Relaxed structures: Ga2STe2

In Ga2STe2, every Ga atom was replaced by Al or In. Each began in the structure of Ga2STe2, and the atoms and the lattice relaxed within its symmetry.

Ga2STe2 (Imm2), relaxed in SCAN (GPAW):
{"group": "Imm2", "cell": {"a": 4.123, "b": 11.988, "c": 5.827}, "sites": [["Ga", "4d", 0, 0.1517, 0.9986], ["S", "2a", 0, 0, 0.2246], ["Te", "4d", 0, 0.3457, 0.2105]]}

Ga2STe2 (Imm2), relaxed in SCAN+rVV10 (VASP):
{"group": "Imm2", "cell": {"a": 4.118, "b": 11.96, "c": 5.754}, "sites": [["Ga", "4d", 0, 0.1501, 0.9997], ["S", "2a", 0, 0, 0.2294], ["Te", "4d", 0, 0.3469, 0.2071]]}

Al2STe2 (Imm2), relaxed in SCAN+rVV10 (VASP):
{"group": "Imm2", "cell": {"a": 4.125, "b": 12.022, "c": 5.807}, "sites": [["Al", "4d", 0, 0.1488, 0.9999], ["S", "2a", 0, 0, 0.7815], ["Te", "4d", 0, 0.3433, 0.7878]]}

In2STe2 (Imm2), relaxed in SCAN+rVV10 (VASP):
{"group": "Imm2", "cell": {"a": 4.354, "b": 12.678, "c": 5.899}, "sites": [["In", "4d", 0, 0.1519, 0.0028], ["S", "2a", 0, 0, 0.2506], ["Te", "4d", 0, 0.3542, 0.1933]]}

Al2STe2 (Imm2), held on the lattice of Ga2STe2, relaxed in SCAN+rVV10 (VASP):
{"group": "Imm2", "cell": {"a": 4.118, "b": 11.962, "c": 5.75}, "sites": [["Al", "4d", 0, 0.1486, 0.0002], ["S", "2a", 0, 0, 0.2232], ["Te", "4d", 0, 0.3445, 0.2097]]}
